Relaxed surfaces of SbSc7La3Y9Al12O48 (R3)

Miller indices refer to the conventional cell with roughly a = 17.5 Å, c = 10.7 Å. A slab's termination, or an adsorbate's site, needn't be the most stable one. Unless it was free, the lattice is the bulk crystal's, which may come from another functional.

A (02-21) slab (24 Al, 6 La, 96 O, 2 Sb, 14 Sc and 18 Y atoms), relaxed in r2SCAN with the first 67 atoms held:
160
Lattice="12.4747 0 0 0.0082 12.4747 0 0 0 28.1383" pbc="T T F"
O 5.84 1.949 11.791
O 12.103 4.288 11.795
O 6.604 8.196 11.79
O 2.052 0.763 12.117
O 8.19 5.532 12.098
O 10.516 6.844 12.123
O 4.296 11.774 12.122
Sb 0.044 0.044 12.54
Sc 6.218 0.01 12.505
Al 4.68 3.109 12.473
Y 7.801 3.119 12.488
Y 1.587 3.184 12.508
Al 10.913 3.178 12.509
Sc 0.013 6.218 12.506
Sc 6.251 6.246 12.476
Al 1.637 9.268 12.515
Al 7.771 9.339 12.501
La 10.925 9.312 12.494
Y 4.697 9.381 12.504
O 1.963 5.531 12.857
O 4.303 6.913 12.899
O 8.125 0.756 12.972
O 10.37 11.702 13.003
O 5.868 4.275 13.103
O 6.648 10.536 13.172
O 12.098 2.052 13.259
O 0.482 8.125 13.252
O 3.524 2.417 13.644
O 9.741 3.832 13.675
O 8.898 8.654 13.698
O 2.755 10.058 13.652
Al 3.107 6.244 14.023
Y 3.185 0.013 14.081
Al 9.269 0.021 14.126
Y 9.362 6.231 14.057
O 11.775 5.841 14.445
O 6.999 6.715 14.383
O 5.533 0.363 14.456
O 0.773 12.097 14.548
O 7.443 2.656 14.912
O 1.151 3.523 14.913
O 5.098 9.038 14.867
O 11.332 9.748 15.012
O 3.741 5.022 15.135
O 10.059 1.158 15.244
O 2.422 7.441 15.151
O 8.618 11.329 15.295
Al 6.264 7.87 15.526
Al 6.246 1.529 15.598
Sc 3.091 3.089 15.583
Sc 9.379 3.107 15.621
La 6.24 4.684 15.57
Al 12.457 4.68 15.605
Y 12.474 7.801 15.615
Sc 3.134 9.377 15.601
Sc 9.351 9.365 15.634
Y 6.255 10.93 15.639
Y 0.015 1.587 15.68
Al 0.022 10.913 15.674
O 2.42 1.15 16.018
O 8.759 5.089 16.005
O 10.076 7.419 15.996
O 3.827 11.322 16
O 5.024 2.641 16.232
O 11.324 3.506 16.313
O 7.401 8.988 16.315
O 1.188 9.74 16.328
O 0.352 6.551 8.022
Y 3.214 0.038 8.087
O 1.11 0.677 8.165
O 6.58 5.953 8.232
O 5.324 12.042 8.223
Al 2.059 6.422 8.27
O 1.225 9.022 8.721
O 7.34 9.701 8.724
O 11.352 2.818 8.756
O 5.038 3.392 8.828
O 2.291 4.845 8.856
O 3.381 7.329 8.882
O 10.165 11.069 9.034
O 8.401 1.451 9.089
La 12.401 10.959 9.19
Al 0.113 1.662 9.268
Al 6.139 4.722 9.331
Al 0.096 7.786 9.319
Al 6.149 10.87 9.293
Y 6.468 7.69 9.398
Sc 9.229 9.321 9.42
Y 6.271 1.587 9.484
Sc 3.169 3.19 9.533
Sc 9.365 3.176 9.466
Y 12.319 4.639 9.519
Sc 3.055 9.23 9.569
O 2.63 11.284 9.727
O 3.715 1.204 9.804
O 10.17 5.071 9.835
O 11.207 8.708 9.802
O 8.582 7.449 9.919
O 4.99 9.653 9.973
O 7.377 3.663 10.1
O 1.194 2.78 10.163
O 11.833 0.484 10.355
O 6.762 12.044 10.52
O 5.41 5.852 10.595
O 0.769 6.659 10.558
La 9.314 12.472 10.676
Al 9.348 6.217 10.88
Y 3.226 6.215 11.013
Al 3.161 12.459 10.977
O 9.758 2.522 11.349
O 8.887 9.987 11.3
O 3.508 3.852 11.368
O 2.823 8.554 11.407
O 0.539 10.306 11.604
O 0.608 5.866 16.742
O 6.96 0.398 16.807
O 11.71 12.096 16.798
O 5.743 6.692 16.879
Al 9.42 6.277 17.089
Y 9.449 12.424 17.091
Al 3.102 12.458 17.221
La 3.088 6.302 17.323
O 3.624 8.703 17.436
O 2.566 3.742 17.519
O 9.007 2.44 17.559
O 9.704 10.112 17.592
O 11.912 8.18 17.947
O 5.883 10.531 17.998
O 0.233 1.935 18.115
O 6.673 4.161 18.117
O 8.225 7.002 18.146
O 1.769 11.819 18.158
O 4.381 0.631 18.26
O 10.493 5.665 18.358
Y 10.903 3.3 18.615
Sc 0.078 6.328 18.604
Y 7.816 9.289 18.586
Sc 6.169 12.402 18.581
Al 4.656 9.368 18.715
Y 1.669 9.492 18.705
Sc 12.468 12.376 18.694
Al 1.412 3.154 18.775
Al 7.93 3.171 18.792
Al 10.877 9.332 18.767
La 4.399 2.988 18.898
Sb 6.201 6.207 18.94
O 4.429 5.447 19.048
O 1.733 7.235 18.979
O 10.329 0.832 19.324
O 0.222 4.364 19.278
O 5.923 8.23 19.252
O 12.058 10.512 19.346
O 8.038 11.596 19.33
O 7.338 1.673 19.646
O 3.455 9.974 19.749
Al 8.715 0.605 19.834
O 9.699 8.462 19.827
O 2.552 2.588 19.923
O 9.052 4.02 19.857
Y 9.162 6.287 19.945

A (02-21) slab (24 Al, 6 La, 96 O, 2 Sb, 14 Sc and 18 Y atoms), relaxed in r2SCAN with the first 67 atoms held:
160
Lattice="12.4747 0 0 0.0082 12.4747 0 0 0 28.2181" pbc="T T F"
O 5.84 1.949 11.825
O 12.103 4.288 11.829
O 6.604 8.196 11.824
O 8.19 5.532 12.133
O 2.052 0.763 12.151
O 10.516 6.844 12.158
O 4.296 11.774 12.156
Sc 6.218 0.01 12.539
Al 4.68 3.109 12.507
Y 7.801 3.119 12.523
Y 1.587 3.184 12.542
Al 10.913 3.178 12.543
Sc 0.013 6.218 12.54
Sc 6.251 6.246 12.511
Al 1.637 9.268 12.55
Al 7.771 9.339 12.536
La 10.925 9.312 12.528
Y 4.697 9.381 12.538
Sb 0.044 0.044 12.574
O 1.963 5.531 12.892
O 4.303 6.913 12.933
O 8.125 0.756 13.007
O 10.37 11.702 13.037
O 5.868 4.275 13.137
O 6.648 10.536 13.206
O 12.098 2.052 13.294
O 0.482 8.125 13.286
O 3.524 2.417 13.678
O 9.741 3.832 13.71
O 8.898 8.654 13.733
O 2.755 10.058 13.686
Y 3.185 0.013 14.115
Al 3.107 6.244 14.057
Y 9.362 6.231 14.092
Al 9.269 0.021 14.161
O 6.999 6.715 14.417
O 5.533 0.363 14.49
O 11.775 5.841 14.479
O 0.773 12.097 14.582
O 7.443 2.656 14.946
O 1.151 3.523 14.947
O 5.098 9.038 14.901
O 11.332 9.748 15.046
O 3.741 5.022 15.169
O 2.422 7.441 15.185
O 10.059 1.158 15.278
O 8.618 11.329 15.33
Al 6.246 1.529 15.632
Sc 3.091 3.089 15.618
La 6.24 4.684 15.605
Al 12.457 4.68 15.639
Y 12.474 7.801 15.65
Al 6.264 7.87 15.561
Sc 3.134 9.377 15.635
Y 0.015 1.587 15.714
Sc 9.379 3.107 15.656
Sc 9.351 9.365 15.668
Al 0.022 10.913 15.708
Y 6.255 10.93 15.674
O 8.759 5.089 16.039
O 10.076 7.419 16.03
O 3.827 11.322 16.034
O 2.42 1.15 16.052
O 5.024 2.641 16.266
O 11.324 3.506 16.348
O 7.401 8.988 16.35
O 1.188 9.74 16.362
O 0.546 0.55 8.089
O 6.482 12.068 8.06
Al 8.18 12.334 8.141
Y 9.369 6.224 8.16
O 7.206 5.758 8.334
O 11.523 6.633 8.279
O 9.441 11.303 8.646
O 8.433 1.439 8.719
O 1.222 8.883 8.74
O 11.274 2.984 8.754
O 7.304 9.499 8.784
O 5.084 3.496 8.853
La 0.278 11.105 9.105
Al 12.39 1.668 9.229
O 4.039 7.529 9.213
O 2.218 4.915 9.251
Al 12.39 7.834 9.294
Al 6.309 4.648 9.4
Al 6.301 10.844 9.391
Y 6.038 1.623 9.549
Sc 9.414 3.038 9.53
Sc 3.109 3.131 9.518
Y 0.057 4.744 9.53
Y 6.155 7.727 9.514
Sc 3.066 9.256 9.545
Sc 9.213 9.44 9.474
O 9.879 5.023 9.828
O 8.804 7.426 9.827
O 11.177 9.071 9.8
O 3.907 1.201 9.885
O 2.463 11.205 9.921
O 1.122 2.657 10.117
O 5.038 9.869 10.086
O 7.432 3.466 10.165
O 11.531 0.496 10.306
O 5.616 5.785 10.591
O 0.52 6.733 10.585
O 6.916 12.073 10.575
Y 3.166 6.211 10.763
Al 3.174 12.458 10.909
La 9.376 0 11.005
Al 9.342 6.219 11.027
O 8.873 10.013 11.325
O 9.749 2.475 11.404
O 3.514 3.794 11.384
O 2.786 8.575 11.421
O 0.467 10.388 11.845
O 6.931 0.408 16.772
O 0.66 5.873 16.832
O 11.829 12.118 16.793
O 5.59 6.728 16.892
Al 9.41 6.236 17.222
La 3.151 6.258 17.215
Al 3.131 12.466 17.163
Y 9.347 12.468 17.335
O 8.855 2.418 17.516
O 9.888 10.125 17.504
O 2.667 3.701 17.579
O 3.478 8.682 17.619
O 12.087 8.234 18.044
O 5.722 10.625 17.95
O 6.623 4.255 18.07
O 0.344 2.031 18.157
O 8.14 7 18.172
O 10.614 5.478 18.255
O 1.906 11.889 18.344
O 4.285 0.534 18.427
Sc 12.288 6.333 18.62
Sc 6.41 12.459 18.615
Sc 12.27 0.03 18.669
Y 10.649 3.1 18.71
Y 7.999 9.4 18.726
Y 1.554 9.459 18.671
Al 4.681 9.46 18.735
Al 1.58 3.027 18.837
La 4.665 3.028 18.822
Al 7.783 3.058 18.822
Al 10.935 9.455 18.798
Sb 6.449 6.413 18.901
O 10.582 0.852 18.966
O 8.079 11.595 18.951
O 5.949 8.371 19.308
O 6.578 1.878 19.391
O 12.233 10.555 19.357
O 1.642 7.14 19.495
O 0.9 4.529 19.644
O 3.788 5.238 19.598
O 9.719 8.848 19.821
O 3.504 10.24 19.845
O 9.006 3.604 19.877
O 2.568 2.074 19.964
Al 2.21 5.616 20.025
Y 3.073 12.394 20.034

A (11-20) slab (24 Al, 6 La, 96 O, 2 Sb, 14 Sc and 18 Y atoms), relaxed in r2SCAN with the first 94 atoms held:
160
Lattice="10.8011 0 0 -3.6066 10.1911 0 0 0 34.0474" pbc="T T F"
O 4.073 6.175 12.04
O 1.325 9.103 12.037
O 1.31 6.255 12.164
O 4.08 9.045 12.176
O 2.768 1.001 12.309
O 6.27 4.131 12.279
Al 4.519 4.467 12.272
Al 4.506 0.612 12.358
Y 8.101 5.731 12.391
Y -2.712 9.549 12.383
O 6.707 7.589 12.923
O -1.307 7.701 12.941
O 7.767 1.69 13.099
O 1.235 3.424 13.099
Y 2.666 7.696 13.449
Y -0.896 2.547 13.481
Al 0.853 5.122 13.454
Al 4.513 10.178 13.478
O 9.853 0.183 13.815
O 4.079 3.809 13.84
O -0.875 4.906 13.816
O 4.936 1.085 14.008
La 2.673 1.875 14.593
La 6.321 3.166 14.555
O 7.288 5.566 14.576
Al 6.325 7.058 14.577
Al -0.913 8.257 14.582
O -1.908 9.733 14.567
O 1.753 5.936 14.781
O 3.57 9.428 14.794
O 4.558 6.929 14.884
O 0.83 8.459 14.91
O 0.377 2.045 15.494
O 8.567 3.053 15.522
Sc -1.788 5.108 15.706
Sb 3.572 5.167 15.691
Sc 1.812 10.14 15.691
Sc 7.172 10.183 15.691
O -1.297 7.142 15.913
O 6.691 8.16 15.922
O 6.418 1.609 16.467
O 3.67 0.637 16.599
O 2.532 3.261 16.596
O 5.556 4.331 16.638
O 9.053 0.371 16.821
Al 8.131 1.895 16.804
Al 0.795 3.149 16.83
O -0.052 4.715 16.817
Y 0.85 7.053 16.821
Y 4.511 8.349 16.803
O 3.072 6.402 17.409
O 2.294 8.977 17.369
O -2.645 10.004 17.54
O 8.107 5.334 17.613
La 4.528 2.532 17.925
Y 8.085 7.667 17.884
Al -0.918 10.16 17.911
Al 6.378 5.125 17.972
O 5.911 6.825 18.217
O -0.52 8.45 18.216
O 8.476 2.472 18.444
O 0.413 2.612 18.481
Y 9.884 0.659 19.006
Y -0.901 4.487 19.001
Al 2.673 5.766 19.043
O 0.933 6.122 18.987
O 4.443 9.173 18.984
Al 2.702 9.537 19.014
O 3.044 1.099 19.243
O 5.948 4.017 19.301
O 5.932 1.04 19.408
O 3.056 4.069 19.398
O 7.149 8.818 19.797
O -1.746 6.5 19.907
Sc 1.776 2.547 20.109
Sc 7.21 2.551 20.121
Sc 0.007 7.647 20.08
Sc 5.397 7.651 20.077
O 3.645 6.506 20.335
O 1.756 8.785 20.318
O 0.476 1.079 20.858
O 8.528 4.008 20.855
O 8.514 1.16 20.983
O 0.483 3.95 20.994
O 6.365 6.097 21.127
O -0.934 9.226 21.098
Al -2.685 9.563 21.09
Y 4.504 0.635 21.209
Y 4.492 4.453 21.201
Al 8.103 5.708 21.176
O 3.109 2.494 21.741
O 5.897 2.605 21.759
O 0.563 6.785 21.917
O 4.832 8.52 21.918
O -1.721 9.342 7.86
O 4.589 0.255 8.849
O 4.321 4.828 8.806
La -2.609 7.812 8.993
Al -0.752 10.165 9.052
Y 4.464 2.437 9.353
O 2.405 1.633 9.474
O 6.568 3.425 9.453
Al 5.877 4.983 9.459
O 1.316 7.557 9.74
O 3.997 7.728 9.751
O 8.089 0.948 10.065
O 0.922 4.168 10.082
Y 2.694 5.885 10.094
Y 2.588 9.4 10.067
O 6.648 6.278 10.253
O -1.288 9.075 10.445
Al 9.66 0.536 10.49
Al -0.638 4.591 10.522
O -1.31 6.172 10.475
O 6.678 9.13 10.469
O 5.483 1.432 11.139
O 3.55 3.656 11.057
Sc 7.237 2.493 11.155
Sc 1.799 2.56 11.152
Sc 5.282 7.656 11.227
Sc 0.058 7.677 11.253
O -0.023 1.403 11.485
O 9.021 3.702 11.473
Y 2.724 7.653 22.232
Al 8.165 0.014 22.276
Y -0.903 2.586 22.267
Al 0.89 5.088 22.275
O 2.624 5.327 22.662
O -3.149 8.982 22.685
O 2.802 10.014 22.679
O 8.589 6.224 22.785
Al 2.673 1.953 23.387
Al 6.319 3.183 23.402
O 5.191 4.571 23.383
La -0.966 8.226 23.385
O 3.676 0.469 23.466
La 6.332 6.893 23.53
O 9.187 0.677 23.605
O 0.909 1.751 23.612
O 8.091 3.283 23.594
O -0.007 4.358 23.597
Sc 5.499 0.144 24.448
O 3.929 7.118 24.441
O 1.4 8.21 24.401
Sc 3.484 4.981 24.46
O 6.062 2.025 24.696
O 2.894 3.098 24.693
Sc 8.861 5.103 24.65
Sb -3.418 10.156 24.672
O 7.122 5.687 25.137
O -0.726 6.742 25.225
O 6.039 8.706 25.237
Al 0.965 6.776 25.285
Al 4.351 8.562 25.292
Y 8.28 1.915 25.424
Y 0.678 3.305 25.429
O 1.857 5.404 25.73
O 3.46 9.928 25.74
O -0.413 1.319 25.952
O 9.408 3.702 25.979

A (10-11) slab (24 Al, 6 La, 96 O, 2 Sb, 14 Sc and 18 Y atoms), relaxed in r2SCAN with the first 94 atoms held:
160
Lattice="10.8011 0 0 -3.5972 10.1845 0 0 0 34.0786" pbc="T T F"
O 5.901 6.789 12.025
O -0.503 8.452 12.041
O 8.514 2.473 12.272
O 0.476 2.622 12.265
Y -0.917 4.435 12.827
Al 2.688 5.728 12.778
O 0.962 6.128 12.829
O 4.436 9.178 12.806
Al 2.694 9.563 12.797
Y 9.87 0.64 12.877
O 3.109 1.149 13.048
O 5.932 3.897 12.957
O 5.897 1.078 13.136
O 3.044 4.01 13.09
O -1.748 6.471 13.672
O 7.177 8.793 13.704
Sc 1.776 2.535 13.911
Sc 7.21 2.523 13.908
Sc -0.022 7.64 13.908
Sc 5.419 7.661 13.871
O 3.67 6.531 14.013
O 1.699 8.837 14.081
O 0.483 1.067 14.682
O 8.476 4.014 14.679
O 8.528 1.159 14.802
O 0.413 3.913 14.781
O 6.418 6.159 14.921
Y 4.492 0.636 15.015
La 4.528 4.434 14.99
Al 8.131 5.723 15
O -0.948 9.168 15.013
Al -2.681 9.558 15.012
O 3.056 2.39 15.584
O 5.948 2.5 15.587
O 4.936 8.55 15.697
O 0.377 6.783 15.785
Al 8.103 0.03 16.113
Y 9.9 2.524 16.145
Al 0.795 5.073 16.073
La 2.673 7.647 16.089
O 2.532 5.22 16.287
O 2.768 10.063 16.475
O 8.567 6.254 16.644
O -3.034 9.034 16.676
O 3.645 0.36 17.225
Al 2.673 1.848 17.231
Al 6.378 3.096 17.212
O 5.556 4.648 17.192
La 6.321 7.035 17.226
Y -0.896 8.275 17.226
O 9.055 0.733 17.434
O -0.052 4.302 17.435
O 0.933 1.718 17.567
O 8.107 3.302 17.573
O 4.079 7.333 18.14
O 1.235 8.166 18.177
Sc 0.007 0.009 18.341
Sc 5.397 0.009 18.346
Sc -1.788 5.067 18.332
Sb 3.572 5.05 18.389
O 5.911 2.033 18.561
O 3.072 2.944 18.599
O -0.875 6.804 19.102
O 6.27 8.522 19.199
O -1.841 9.418 19.207
O 7.288 5.816 19.293
Y 8.085 1.9 19.457
Y 0.85 3.128 19.457
O 1.753 5.454 19.511
Al 0.853 7.01 19.469
Al 4.519 8.361 19.495
O 3.552 9.852 19.496
O 10.281 1.221 19.969
O -1.297 3.87 19.989
O 4.443 0.194 20.211
O 4.558 4.868 20.319
Y 8.101 7.625 20.528
Al -0.896 10.171 20.51
Y 4.511 2.495 20.588
Al 6.325 5.069 20.585
O 2.294 1.69 20.849
O 6.691 3.353 20.865
O 1.31 7.559 21.096
O 4.073 7.707 21.089
Al 9.883 0.629 21.602
O 0.83 4.079 21.63
Al -0.913 4.464 21.62
O 8.157 1.029 21.653
Y 2.666 5.726 21.701
Y 2.68 9.521 21.651
O -1.272 8.982 21.781
O 6.707 6.235 21.872
O 6.641 9.096 21.914
O -1.307 6.163 21.959
O 5.11 1.284 8.049
O 4.177 3.894 8.017
La 2.911 1.947 8.304
O 7.236 5.341 8.425
Al -0.926 8.219 8.506
O -1.66 9.814 8.487
Y 6.223 3.186 8.608
Al 6.414 6.822 8.685
O 4.687 6.843 8.888
O 0.793 8.428 8.921
Sb 0.046 0.07 9.293
O 0.699 2.002 9.39
O 8.386 3.05 9.388
Sc 3.787 5.079 9.534
Sc 5.264 0.01 9.56
Sc 8.934 4.993 9.587
O -1.31 7.044 9.809
O 6.819 8.045 9.867
O 2.698 3.453 10.298
O 6.333 1.689 10.383
O 5.407 4.341 10.441
O 3.668 0.772 10.474
O 0.015 4.706 10.509
O 8.973 0.32 10.64
Al 8.081 1.87 10.661
Al 0.97 3.199 10.652
Y 0.836 7.105 10.741
Y 4.571 8.168 10.755
O 3.023 6.298 11.097
O 2.39 8.981 11.125
O -2.651 9.986 11.226
O 8.061 5.275 11.391
Al 2.678 0.006 11.733
Y 4.509 2.526 11.78
Al 6.339 5.086 11.756
Y -2.678 7.626 11.756
O 5.36 1.383 22.483
O 3.623 3.687 22.523
Sc 7.183 2.548 22.849
Sc -0.07 7.597 22.778
Sc 5.442 7.669 22.794
O 0.048 1.429 22.86
Sc 1.774 2.545 22.868
O 8.886 3.693 22.855
O 1.291 6.214 23.474
O 4.07 9.049 23.497
O 1.276 9.103 23.548
Al 4.299 0.534 23.567
Al 4.705 4.572 23.568
O 4.068 6.166 23.551
O 2.743 1.028 23.936
O 6.292 4.141 23.902
Y 8.143 5.83 23.89
La -2.781 9.426 24.108
O 6.727 7.481 24.278
O -1.349 7.634 24.281
O 7.668 1.598 24.507
O 1.192 3.515 24.502
La 9.83 2.571 24.875
Al 0.777 5.199 24.894
Y 2.666 7.627 24.933
Al 4.473 10.108 24.922
O -0.971 4.952 25.149
O 9.791 0.201 25.279
O 1.776 6.058 26.023
O 3.441 9.25 26.022
